Relaxed structures from a DFT study of Cd on Zn's site at the prismatic stacking fault on (11-20) in ZnO (P63mc)

They can include metastable forms and reference structures, such as a clean host or a free molecule. Learned potentials proposed many of the starting structures, and made any amorphous part.

A guest at one site (CdO120Zn119), relaxed in r2SCAN:
240
Lattice="10.4233 0 0 0 11.2085 0 -2.6058 0 24.4823" pbc="T T T"
Zn 0.001 0.926 0.715
O 3.229 0.939 0.699
O 8.452 0.924 0.721
O 0.631 4.672 0.704
Zn 2.607 4.673 0.706
O 5.842 4.691 0.735
Zn 7.817 4.675 0.706
Zn 0.002 6.539 0.702
O 3.228 6.542 0.703
Zn 5.205 6.544 0.726
O 8.449 6.541 0.706
O 0.635 10.271 0.702
Zn 2.612 10.275 0.696
O 5.828 10.273 0.699
Zn 7.809 10.273 0.702
Zn 5.208 0.938 0.755
O 0.631 1.868 2.324
Zn 2.607 1.869 2.325
Zn 7.816 1.868 2.328
Zn 0 3.734 2.318
O 3.236 3.736 2.32
Zn 5.215 3.734 2.333
O 8.446 3.735 2.32
O 0.626 7.474 2.319
Zn 2.602 7.478 2.32
O 5.841 7.483 2.332
Zn 7.819 7.475 2.32
Zn -0.004 9.341 2.318
O 3.233 9.344 2.316
Zn 5.211 9.346 2.328
O 8.442 9.343 2.321
O 5.841 1.87 2.366
Zn 0 0.932 3.939
O 3.231 0.933 3.94
O 8.448 0.934 3.944
O 0.628 4.669 3.934
Zn 2.606 4.673 3.935
O 5.841 4.674 3.947
Zn 7.818 4.672 3.936
Zn -0.001 6.536 3.934
O 3.233 6.54 3.933
Zn 5.212 6.538 3.942
O 8.446 6.539 3.936
O 0.626 10.273 3.935
Zn 2.603 10.275 3.934
O 5.84 10.273 3.944
Zn 7.818 10.277 3.938
Zn 5.207 0.928 3.967
O 0.628 1.866 5.555
Zn 2.604 1.873 5.555
O 5.842 1.869 5.572
Zn 7.819 1.873 5.557
Zn 0 3.733 5.551
O 3.234 3.739 5.551
Zn 5.212 3.734 5.559
O 8.447 3.74 5.554
O 0.628 7.469 5.551
Zn 2.605 7.475 5.551
O 5.841 7.469 5.558
Zn 7.818 7.475 5.552
Zn -0.001 9.335 5.551
O 3.233 9.342 5.551
Zn 5.211 9.334 5.557
O 8.446 9.342 5.555
Zn -0.001 0.922 7.164
O 3.235 0.94 7.167
Zn 5.21 0.921 7.175
O 8.448 0.94 7.171
O 0.63 4.663 7.167
Zn 2.605 4.681 7.163
O 5.842 4.664 7.173
Zn 7.817 4.681 7.165
Zn -0.001 6.526 7.162
O 3.236 6.544 7.165
Zn 5.211 6.526 7.167
O 8.448 6.545 7.168
O 0.63 10.266 7.167
Zn 2.604 10.284 7.162
O 5.841 10.266 7.171
Zn 7.817 10.285 7.165
O 0.64 1.859 8.778
Zn 2.615 1.878 8.791
O 5.854 1.86 8.784
Zn 7.828 1.878 8.795
Zn 0.01 3.726 8.792
O 3.247 3.744 8.776
Zn 5.222 3.726 8.796
O 8.459 3.744 8.779
O 0.64 7.463 8.777
Zn 2.615 7.481 8.79
O 5.853 7.463 8.78
Zn 7.828 7.481 8.793
Zn 0.01 9.329 8.792
O 3.247 9.347 8.774
Zn 5.222 9.328 8.795
O 8.458 9.348 8.778
Zn 0.028 0.964 10.375
O 3.271 0.989 10.377
Zn 5.241 0.964 10.379
O 8.482 0.991 10.385
O 0.665 4.611 10.384
Zn 2.635 4.638 10.374
O 5.877 4.611 10.386
Zn 7.847 4.637 10.378
Zn 0.029 6.571 10.376
O 3.271 6.598 10.381
Zn 5.241 6.571 10.379
O 8.483 6.598 10.385
O 0.665 10.213 10.383
Zn 2.634 10.237 10.373
O 5.877 10.212 10.385
Zn 7.846 10.239 10.378
O 0.664 0.992 12.243
Zn 2.633 0.967 12.241
O 5.878 0.991 12.246
O 3.272 4.612 12.241
O 8.483 4.611 12.247
O 0.665 6.598 12.245
Zn 2.635 6.572 12.249
O 5.877 6.598 12.247
O 3.27 10.213 12.242
O 8.483 10.213 12.247
Zn 7.847 0.965 12.253
Zn 0.029 4.638 12.253
Zn 5.241 4.638 12.255
Zn 7.847 6.571 12.254
Zn 0.029 10.24 12.253
Zn 5.24 10.239 12.254
Zn 0.009 1.88 13.833
O 3.249 1.863 13.833
Zn 5.224 1.879 13.834
Zn 2.617 3.728 13.831
Zn 7.829 3.727 13.839
Zn 0.011 7.481 13.837
O 3.248 7.464 13.847
Zn 5.223 7.481 13.839
Zn 2.616 9.328 13.832
Zn 7.828 9.329 13.838
O 8.458 1.86 13.85
O 0.641 3.746 13.852
O 5.854 3.745 13.853
O 8.459 7.463 13.854
O 0.64 9.348 13.853
O 5.853 9.347 13.852
Zn 2.602 0.919 15.436
O 0.627 0.94 15.457
O 5.845 0.941 15.456
Zn 7.819 0.923 15.464
Zn 0.001 4.682 15.467
O 3.238 4.667 15.452
Zn 5.213 4.681 15.468
O 8.449 4.663 15.465
O 0.63 6.547 15.464
Zn 2.606 6.529 15.461
O 5.843 6.545 15.464
Zn 7.818 6.527 15.469
Zn -0.003 10.284 15.467
O 3.237 10.267 15.455
Zn 5.213 10.287 15.465
O 8.446 10.266 15.464
O 3.236 1.867 17.032
Zn 0.003 1.873 17.072
Zn 5.211 1.871 17.071
O 8.45 1.865 17.074
O 0.631 3.739 17.078
Zn 2.61 3.731 17.065
O 5.842 3.737 17.079
Zn 7.819 3.731 17.081
Zn -0.002 7.481 17.078
O 3.236 7.48 17.066
Zn 5.215 7.478 17.079
O 8.445 7.472 17.079
O 0.629 9.347 17.08
Zn 2.606 9.343 17.071
O 5.838 9.346 17.078
Zn 7.815 9.338 17.081
Zn 2.603 0.937 18.644
O 0.624 0.94 18.699
O 5.847 0.925 18.678
Zn 7.819 0.925 18.684
O -1.974 4.671 18.694
Zn 0.002 4.674 18.693
O 3.236 4.689 18.664
Zn 5.211 4.676 18.693
O 0.623 6.543 18.695
Zn 2.6 6.543 18.673
O 5.844 6.542 18.693
Zn 7.82 6.538 18.697
O -1.97 10.27 18.697
Zn 0.007 10.276 18.703
O 3.223 10.272 18.699
Zn 5.204 10.274 18.698
O 3.296 1.956 20.159
O -2.025 1.873 20.31
Zn -0.047 1.884 20.294
Zn 5.258 1.885 20.291
O 0.624 3.738 20.315
Zn 2.605 3.779 20.287
O 5.847 3.763 20.319
Zn 7.819 3.756 20.319
O 3.235 7.432 20.304
O -1.975 7.464 20.319
Zn 0.001 7.465 20.32
Zn 5.211 7.465 20.315
O 0.623 9.338 20.323
Zn 2.603 9.294 20.297
O 5.845 9.329 20.3
Zn 7.818 9.329 20.305
O 0.44 0.936 21.94
Cd 2.619 0.937 21.941
O 5.805 0.936 21.941
Zn 7.808 0.935 21.941
O -1.97 4.675 21.941
Zn 0.008 4.668 21.94
O 3.224 4.658 21.941
Zn 5.204 4.674 21.941
O 0.632 6.538 21.94
Zn 2.611 6.535 21.94
O 5.837 6.543 21.941
Zn 7.815 6.54 21.94
O 3.295 10.091 21.94
Zn -0.048 10.246 21.94
Zn 5.257 10.241 21.941
O -2.025 10.261 21.941
O -2.025 1.874 23.571
Zn -0.048 1.883 23.586
Zn 5.257 1.885 23.59
O 0.624 3.737 23.565
Zn 2.604 3.78 23.594
O 5.846 3.763 23.563
Zn 7.819 3.756 23.562
O 3.234 7.432 23.577
O -1.976 7.464 23.562
Zn 0.001 7.464 23.56
Zn 5.21 7.464 23.567
O 0.623 9.338 23.557
Zn 2.603 9.295 23.584
O 5.845 9.329 23.582
Zn 7.817 9.33 23.576
O 3.296 1.957 23.722

A guest at one site (CdO120Zn119), relaxed in r2SCAN:
240
Lattice="10.4233 0 0 0 11.2085 0 -2.6058 0 24.4823" pbc="T T T"
Zn 0.001 0.923 0.712
O 3.229 0.931 0.693
Zn 5.209 0.888 0.72
O 8.452 0.923 0.718
O 0.581 4.676 0.707
Zn 2.559 4.685 0.722
Zn 7.864 4.687 0.726
O 3.231 6.539 0.701
Zn 0.002 6.558 0.698
Zn 5.211 6.582 0.73
O 8.453 6.565 0.699
O 5.841 10.234 0.713
O 0.631 10.266 0.698
Zn 2.607 10.266 0.697
Zn 7.817 10.266 0.703
O 5.902 4.759 0.858
O 0.636 1.864 2.32
Zn 2.613 1.869 2.314
O 5.829 1.867 2.318
Zn 7.81 1.867 2.32
Zn 0.002 3.728 2.333
O 3.23 3.741 2.318
O 8.453 3.727 2.339
O 0.632 7.474 2.323
Zn 2.608 7.475 2.324
Zn 7.818 7.477 2.324
Zn 0.003 9.341 2.32
O 3.229 9.345 2.322
Zn 5.206 9.346 2.344
O 8.45 9.343 2.324
Zn 5.21 3.74 2.373
O 5.843 7.492 2.353
Zn -0.002 0.934 3.936
O 3.235 0.939 3.935
Zn 5.212 0.939 3.946
O 8.444 0.938 3.939
O 0.632 4.67 3.942
Zn 2.609 4.673 3.943
Zn 7.817 4.671 3.946
Zn 0.001 6.536 3.936
O 3.237 6.539 3.938
O 8.447 6.538 3.938
O 0.627 10.276 3.937
Zn 2.603 10.281 3.938
Zn 7.82 10.278 3.938
O 5.842 4.671 3.984
Zn 5.216 6.535 3.952
O 5.842 10.284 3.95
O 0.628 1.865 5.554
Zn 2.604 1.871 5.553
O 5.842 1.865 5.563
Zn 7.82 1.873 5.557
Zn 0.002 3.733 5.558
O 3.232 3.737 5.559
Zn 5.209 3.729 5.585
O 8.449 3.739 5.563
O 0.63 7.47 5.553
Zn 2.608 7.478 5.553
O 5.843 7.474 5.566
Zn 7.82 7.476 5.554
Zn 0.001 9.337 5.553
O 3.235 9.345 5.553
Zn 5.213 9.339 5.56
O 8.447 9.344 5.556
Zn 0 0.923 7.166
O 3.236 0.941 7.168
Zn 5.211 0.921 7.172
O 8.448 0.941 7.172
O 0.631 4.665 7.172
Zn 2.605 4.684 7.169
O 5.844 4.667 7.189
Zn 7.819 4.683 7.172
Zn 0.001 6.529 7.165
O 3.237 6.547 7.169
Zn 5.213 6.529 7.173
O 8.449 6.547 7.171
O 0.631 10.267 7.169
Zn 2.606 10.286 7.165
O 5.843 10.268 7.176
Zn 7.818 10.285 7.167
O 0.641 1.859 8.78
Zn 2.616 1.877 8.794
O 5.853 1.859 8.784
Zn 7.829 1.878 8.797
Zn 0.011 3.726 8.796
O 3.247 3.744 8.78
Zn 5.222 3.724 8.807
O 8.46 3.744 8.784
O 0.642 7.465 8.78
Zn 2.617 7.484 8.794
O 5.854 7.466 8.786
Zn 7.829 7.483 8.796
Zn 0.011 9.331 8.794
O 3.248 9.35 8.778
Zn 5.223 9.33 8.799
O 8.46 9.35 8.781
Zn 0.029 0.967 10.379
O 3.271 0.993 10.385
Zn 5.241 0.966 10.382
O 8.483 0.993 10.388
O 0.665 4.612 10.386
Zn 2.635 4.639 10.377
O 5.879 4.612 10.392
Zn 7.848 4.638 10.381
Zn 0.03 6.573 10.379
O 3.272 6.599 10.384
Zn 5.242 6.572 10.383
O 8.484 6.599 10.388
O 0.666 10.215 10.386
Zn 2.635 10.241 10.378
O 5.878 10.214 10.389
Zn 7.848 10.241 10.38
O 0.666 0.994 12.248
O 5.878 0.993 12.25
O 3.272 4.612 12.242
O 8.484 4.612 12.25
O 0.666 6.599 12.248
O 3.272 10.215 12.246
O 8.483 10.215 12.249
Zn 2.635 0.966 12.253
Zn 7.847 0.967 12.257
Zn 0.03 4.638 12.254
Zn 5.242 4.638 12.258
Zn 2.636 6.572 12.252
O 5.878 6.599 12.251
Zn 7.848 6.572 12.257
Zn 0.03 10.241 12.255
Zn 5.242 10.241 12.257
Zn 0.011 1.877 13.84
Zn 5.223 1.878 13.84
Zn 2.615 3.724 13.829
Zn 7.829 3.726 13.839
Zn 0.011 7.483 13.839
O 3.248 7.466 13.849
Zn 5.223 7.484 13.842
Zn 2.617 9.331 13.836
Zn 7.829 9.331 13.841
O 3.247 1.859 13.851
O 8.459 1.859 13.856
O 0.641 3.744 13.853
O 5.854 3.743 13.854
O 8.46 7.465 13.856
O 0.641 9.35 13.855
O 5.854 9.349 13.856
O 3.238 4.667 15.446
O 0.63 0.941 15.466
Zn 2.605 0.921 15.464
O 5.843 0.941 15.465
Zn 7.817 0.922 15.47
Zn -0.001 4.683 15.465
Zn 5.213 4.683 15.466
O 8.448 4.664 15.463
O 0.631 6.547 15.465
Zn 2.607 6.529 15.462
O 5.844 6.547 15.466
Zn 7.819 6.529 15.47
Zn 0 10.285 15.469
O 3.237 10.268 15.46
Zn 5.212 10.285 15.47
O 8.449 10.267 15.467
Zn -0.001 1.871 17.081
O 3.236 1.865 17.072
Zn 5.214 1.873 17.079
O 8.445 1.865 17.081
O 0.626 3.738 17.075
Zn 2.603 3.729 17.05
O 5.844 3.739 17.073
Zn 7.82 3.733 17.078
Zn 0.002 7.478 17.081
O 3.237 7.474 17.069
Zn 5.214 7.476 17.082
O 8.448 7.47 17.082
O 0.629 9.345 17.082
Zn 2.607 9.339 17.075
O 5.842 9.343 17.081
Zn 7.819 9.337 17.083
O 0.629 0.939 18.7
Zn 2.606 0.939 18.689
O 5.838 0.938 18.697
Zn 7.815 0.934 18.699
O -1.973 4.67 18.693
Zn 0.003 4.673 18.691
O 3.236 4.671 18.652
Zn 5.211 4.671 18.69
O 0.631 6.539 18.697
Zn 2.61 6.535 18.684
O 5.842 6.538 18.698
Zn 7.819 6.536 18.699
O -1.979 10.276 18.698
Zn -0.002 10.281 18.696
O 3.236 10.284 18.685
Zn 5.214 10.278 18.698
O -1.97 1.864 20.315
Zn 0.007 1.869 20.321
O 3.223 1.867 20.318
Zn 5.204 1.867 20.316
O 0.624 3.741 20.317
Zn 2.604 3.74 20.263
O 5.847 3.727 20.297
Zn 7.819 3.728 20.302
O -1.974 7.474 20.313
Zn 0.002 7.475 20.311
O 3.237 7.492 20.282
Zn 5.212 7.477 20.312
O 0.623 9.344 20.313
Zn 2.6 9.346 20.291
O 5.844 9.343 20.312
Zn 7.82 9.341 20.315
O 3.296 4.758 21.778
O 0.624 0.931 21.942
Zn 2.603 0.888 21.915
O 5.846 0.923 21.918
Zn 7.818 0.923 21.923
O -2.024 4.676 21.928
Zn -0.047 4.685 21.913
Zn 5.258 4.687 21.91
O 0.625 6.539 21.934
Zn 2.605 6.581 21.905
O 5.847 6.565 21.937
Zn 7.819 6.558 21.938
O 3.235 10.234 21.922
O -1.975 10.266 21.938
Zn 0.001 10.266 21.938
Zn 5.211 10.266 21.933
O 3.295 1.685 23.559
Zn -0.048 1.839 23.559
Zn 5.257 1.835 23.559
O -2.025 1.854 23.559
O 0.439 3.738 23.559
Cd 2.618 3.739 23.559
O 5.806 3.738 23.559
Zn 7.809 3.737 23.559
O -1.969 7.477 23.559
Zn 0.008 7.47 23.559
O 3.225 7.461 23.559
Zn 5.205 7.476 23.559
O 0.632 9.34 23.559
Zn 2.612 9.337 23.559
O 5.837 9.345 23.559
Zn 7.815 9.342 23.559
